Relaxed crystal structures

RbTiBr3 (P63/mmc), relaxed in r2SCAN:
{"group": "P6_3/mmc", "cell": {"a": 7.573, "c": 6.276}, "sites": [["Rb", "2c", "1/3", "2/3", 0.25], ["Ti", "2a", 0, 0, 0], ["Br", "6h", 0.8342, 0.6684, 0.25]]}

RbNbBr3 (P63/mmc), relaxed in r2SCAN:
{"group": "P6_3/mmc", "cell": {"a": 7.754, "c": 5.973}, "sites": [["Rb", "2c", "1/3", "2/3", 0.25], ["Nb", "2a", 0, 0, 0], ["Br", "6h", 0.8299, 0.6598, 0.25]]}
